Relaxed structures: Pnma Nb2C(100) on P-3m1 MgAl2C2(10-11)

4 cells of Nb2C(100) on 3 of MgAl2C2(10-11), with [02-1] along [1-10-1]; the film is strained by +4.5% and +1.7% in the plane and −2.6% along its normal. The learned potential PET-MAD placed the film on the substrate, for up to three pairs of terminations. DFT then relaxed up to 6 Å on each side of the interface, with the rest of the substrate held and the rest of the film rigid, and the same atoms of each slab alone.

The strained slab of Pnma Nb2C(100) alone (24 C and 48 Nb atoms), relaxed in r2SCAN+rVV10:
72
Lattice="-5.0493 -6.4559 0 5.0493 -6.4559 0 0 0 28" pbc="T T F"
Nb -1.609 -8.208 6.723
Nb 3.44 -8.208 6.723
Nb -1.609 -4.98 6.723
Nb 3.44 -4.98 6.723
C -0.346 -9.822 7.25
C -0.346 -6.595 7.25
C 4.704 -6.595 7.25
C -0.346 -3.367 7.25
Nb 0.899 -11.437 8.136
Nb 0.899 -8.209 8.136
Nb 0.899 -4.981 8.136
Nb 0.899 -1.753 8.136
Nb -1.635 -9.824 9.181
Nb -1.635 -6.596 9.181
Nb 3.414 -6.596 9.181
Nb -1.635 -3.368 9.181
C -2.926 -8.209 9.994
C 2.123 -8.209 9.994
C -2.926 -4.981 9.994
C 2.123 -4.981 9.994
Nb 0.899 -9.821 10.858
Nb -4.151 -6.593 10.858
Nb 0.899 -6.593 10.858
Nb 0.898 -3.365 10.858
Nb -1.685 -8.214 11.803
Nb 3.364 -8.214 11.803
Nb -1.685 -4.987 11.803
Nb 3.365 -4.987 11.803
C 2.115 -9.816 12.667
C -2.935 -6.588 12.667
C 2.115 -6.588 12.667
C 2.115 -3.36 12.667
Nb 0.853 -11.43 13.519
Nb 0.853 -8.201 13.519
Nb 0.853 -4.973 13.519
Nb 0.853 -1.746 13.519
Nb -1.674 -9.811 14.484
Nb -1.674 -6.583 14.484
Nb 3.375 -6.583 14.484
Nb -1.674 -3.355 14.484
C -0.414 -11.43 15.333
C -0.414 -8.202 15.333
C -0.414 -4.974 15.333
C -0.414 -1.746 15.333
Nb 0.834 -9.835 16.199
Nb -4.216 -6.607 16.199
Nb 0.833 -6.607 16.199
Nb 0.834 -3.379 16.199
Nb -1.637 -8.206 17.163
Nb 3.412 -8.206 17.163
Nb -1.637 -4.978 17.163
Nb 3.412 -4.978 17.163
C -0.402 -9.827 17.992
C -0.402 -6.599 17.992
C 4.647 -6.599 17.992
C -0.402 -3.371 17.992
Nb 0.898 -11.447 18.803
Nb 0.898 -8.219 18.803
Nb 0.898 -4.991 18.803
Nb 0.898 -1.763 18.803
Nb -1.548 -9.827 19.87
Nb -1.548 -6.599 19.87
Nb 3.502 -6.599 19.87
Nb -1.548 -3.371 19.87
C -2.84 -8.213 20.714
C 2.209 -8.213 20.714
C -2.84 -4.985 20.714
C 2.209 -4.985 20.714
Nb 0.969 -9.827 21.253
Nb -4.08 -6.599 21.253
Nb 0.969 -6.599 21.253
Nb 0.969 -3.371 21.253

The interface (42 Al, 66 C, 21 Mg and 48 Nb atoms), relaxed in r2SCAN+rVV10:
177
Lattice="-5.0493 -6.4559 0 5.0493 -6.4559 0 0 0 46.08" pbc="T T F"
Al -0.003 -10.642 6.524
Al -1.686 -4.186 6.524
Al 1.68 -4.186 6.524
C -1.684 -9.737 6.965
C 1.682 -9.737 6.965
C -0.001 -3.281 6.965
Mg -3.364 -7.785 7.101
Mg 0.002 -7.785 7.101
Mg 3.369 -7.785 7.101
C -0.001 -12.511 7.338
C -1.685 -6.055 7.338
C 1.682 -6.055 7.338
Al -3.369 -5.281 8.048
Al -0.003 -5.281 8.048
Al 3.364 -5.281 8.048
Al -1.683 -9.259 8.925
Al 1.683 -9.259 8.925
Al 0 -2.803 8.925
C -3.366 -8.408 9.604
C 0 -8.408 9.604
C 3.366 -8.408 9.604
Mg -1.684 -6.582 9.81
Mg 1.682 -6.582 9.81
Mg -0.001 -0.126 9.81
C -3.366 -4.766 9.981
C 0 -4.766 9.981
C 3.366 -4.766 9.981
Al -0.001 -10.354 10.604
Al -1.684 -3.898 10.604
Al 1.683 -3.898 10.604
Al -3.366 -7.944 11.561
Al 0 -7.944 11.561
Al 3.366 -7.944 11.561
C -1.683 -7.09 12.219
C 1.683 -7.09 12.219
C 0 -0.635 12.219
Mg -3.366 -5.266 12.384
Mg 0 -5.266 12.384
Mg 3.366 -5.266 12.384
C 0 -9.896 12.55
C -1.683 -3.441 12.55
C 1.683 -3.441 12.55
Al -1.683 -9.043 13.207
Al 1.683 -9.043 13.207
Al 0 -2.587 13.207
Al -1.683 -6.627 14.162
Al 1.683 -6.627 14.162
Al 0 -0.171 14.162
C -3.366 -5.774 14.82
C 0 -5.774 14.82
C 3.366 -5.774 14.82
Mg 0 -10.405 14.985
Mg -1.683 -3.949 14.985
Mg 1.683 -3.949 14.985
C -1.683 -8.58 15.151
C 1.683 -8.58 15.151
C 0 -2.124 15.151
Al -3.366 -7.727 15.808
Al 0 -7.727 15.808
Al 3.366 -7.727 15.808
Al -3.366 -5.311 16.764
Al 0 -5.311 16.764
Al 3.366 -5.311 16.764
C 0 -10.914 17.421
C -1.683 -4.458 17.421
C 1.683 -4.458 17.421
Mg -1.683 -9.089 17.586
Mg 1.683 -9.089 17.586
Mg 0 -2.633 17.586
C -3.366 -7.264 17.752
C 0 -7.264 17.752
C 3.366 -7.264 17.752
Al 0.004 -12.891 18.448
Al -1.672 -6.356 18.38
Al 1.668 -6.369 18.354
Al 0.114 -10.471 19.414
Al 1.657 -4.04 19.426
Al -1.811 -4.032 19.465
C 1.65 -9.404 19.918
Mg -3.158 -7.903 19.923
C -1.613 -9.617 20.015
Mg 3.124 -7.788 19.977
Mg 0.052 -7.737 20.023
C -0.035 -3.116 20.092
C -1.721 -5.979 20.337
C 1.658 -5.915 20.325
C 0.016 -12.637 20.455
Al 3.442 -5.139 21.03
Al -0.122 -5.056 21.105
Al -3.319 -5.942 21.61
Al -0.077 -1.753 21.669
Al 1.675 -9.34 21.919
Al -1.495 -9.004 21.954
C -3.296 -8.08 22.528
Mg 1.636 -6.597 22.466
C 3.271 -8.265 22.686
Al 1.488 -3.581 22.823
C 0.154 -8.388 22.889
C 3.217 -4.522 22.865
C -3.225 -4.557 23.01
C 0.099 -4.866 23.099
Al -1.352 -3.599 23.631
Mg -0.868 -6.664 23.754
Mg 4.149 -6.445 23.815
Al -0.494 -10.06 24.071
Nb 1.788 -8.233 24.811
Nb -3.259 -8.167 24.854
Nb -3.326 -5.077 24.924
Nb 1.724 -4.969 24.968
C -2.03 -3.404 25.611
C -2.047 -9.782 25.652
C -2.03 -6.658 25.675
C 2.953 -6.645 25.66
Nb -0.822 -11.468 26.525
Nb -0.824 -8.23 26.55
Nb -0.769 -1.776 26.473
Nb -0.849 -5.022 26.568
Nb 1.767 -9.809 27.497
Nb 1.768 -6.627 27.508
Nb 1.767 -3.424 27.519
Nb -3.294 -6.62 27.564
C 3.082 -8.228 28.316
C -1.983 -8.24 28.351
C -2.007 -4.99 28.352
C 3.055 -5.013 28.361
Nb -0.716 -9.855 29.208
Nb -0.724 -6.615 29.224
Nb 4.324 -6.621 29.207
Nb -0.723 -3.372 29.209
Nb -3.242 -8.229 30.175
Nb 1.808 -8.229 30.175
Nb -3.242 -5.001 30.175
Nb 1.808 -5.001 30.175
C 0.553 -9.836 31.029
C -4.497 -6.608 31.029
C 0.553 -6.608 31.029
C 0.553 -3.38 31.029
Nb -0.695 -11.436 31.896
Nb -0.695 -8.208 31.896
Nb -0.695 -4.98 31.896
Nb -0.695 -1.752 31.896
Nb 1.786 -9.82 32.831
Nb -3.264 -6.592 32.831
Nb 1.786 -6.592 32.831
Nb 1.786 -3.364 32.831
C 0.536 -11.421 33.695
C 0.536 -8.193 33.695
C 0.536 -4.965 33.695
C 0.536 -1.737 33.695
Nb -0.726 -9.807 34.547
Nb -0.726 -6.579 34.547
Nb 4.324 -6.579 34.547
Nb -0.726 -3.351 34.547
Nb -3.256 -8.194 35.521
Nb 1.794 -8.194 35.521
Nb -3.256 -4.966 35.521
Nb 1.794 -4.966 35.521
C -2.003 -9.809 36.355
C -2.003 -6.581 36.355
C 3.046 -6.581 36.355
C -2.003 -3.353 36.355
Nb -0.673 -11.427 37.151
Nb -0.673 -8.199 37.151
Nb -0.673 -4.971 37.151
Nb -0.673 -1.743 37.151
Nb 1.915 -9.809 38.198
Nb -3.134 -6.581 38.198
Nb 1.915 -6.581 38.198
Nb 1.915 -3.353 38.198
C -1.924 -8.194 39.086
C 3.125 -8.194 39.086
C -1.924 -4.967 39.086
C 3.125 -4.966 39.086
Nb -0.668 -9.812 39.602
Nb -0.668 -6.584 39.602
Nb 4.381 -6.584 39.602
Nb -0.668 -3.356 39.602

The strained slab of Pnma Nb2C(100) alone (24 C and 48 Nb atoms), relaxed in r2SCAN+rVV10:
72
Lattice="-5.0493 -6.4559 0 5.0493 -6.4559 0 0 0 28" pbc="T T F"
Nb -3.367 -8.216 6.706
Nb 1.682 -8.216 6.706
Nb -3.367 -4.988 6.706
Nb 1.682 -4.988 6.706
C -2.102 -9.829 7.231
C -2.102 -6.601 7.231
C 2.947 -6.601 7.231
C -2.102 -3.373 7.231
Nb -0.882 -11.443 8.13
Nb -0.882 -8.216 8.13
Nb -0.882 -4.987 8.13
Nb -0.882 -1.76 8.13
Nb 1.72 -9.831 9.175
Nb -3.329 -6.603 9.175
Nb 1.72 -6.603 9.175
Nb 1.72 -3.375 9.175
C -1.996 -8.214 9.987
C 3.053 -8.214 9.987
C -1.996 -4.986 9.987
C 3.053 -4.986 9.987
Nb -0.734 -9.826 10.836
Nb -0.734 -6.598 10.836
Nb 4.316 -6.598 10.836
Nb -0.734 -3.37 10.836
Nb -3.257 -8.217 11.813
Nb 1.793 -8.217 11.813
Nb -3.257 -4.989 11.813
Nb 1.793 -4.989 11.813
C 0.538 -9.824 12.667
C -4.512 -6.596 12.667
C 0.538 -6.596 12.667
C 0.538 -3.368 12.667
Nb -0.71 -11.424 13.535
Nb -0.71 -8.196 13.535
Nb -0.71 -4.968 13.535
Nb -0.71 -1.74 13.535
Nb 1.771 -9.808 14.469
Nb -3.279 -6.58 14.469
Nb 1.771 -6.58 14.469
Nb 1.771 -3.352 14.469
C 0.521 -11.409 15.333
C 0.521 -8.181 15.333
C 0.521 -4.954 15.333
C 0.521 -1.726 15.333
Nb -0.741 -9.795 16.185
Nb -0.741 -6.567 16.185
Nb 4.309 -6.567 16.185
Nb -0.741 -3.339 16.185
Nb -3.271 -8.182 17.159
Nb 1.779 -8.182 17.159
Nb -3.271 -4.954 17.159
Nb 1.779 -4.954 17.159
C -2.018 -9.797 17.993
C -2.018 -6.569 17.993
C 3.031 -6.569 17.993
C -2.018 -3.341 17.993
Nb -0.688 -11.415 18.789
Nb -0.688 -8.187 18.789
Nb -0.688 -4.959 18.789
Nb -0.688 -1.731 18.789
Nb 1.9 -9.797 19.837
Nb -3.149 -6.569 19.837
Nb 1.9 -6.569 19.837
Nb 1.9 -3.341 19.837
C -1.939 -8.183 20.724
C 3.11 -8.183 20.724
C -1.939 -4.955 20.724
C 3.11 -4.955 20.724
Nb -0.683 -9.8 21.24
Nb -0.683 -6.572 21.24
Nb 4.366 -6.572 21.24
Nb -0.683 -3.344 21.24
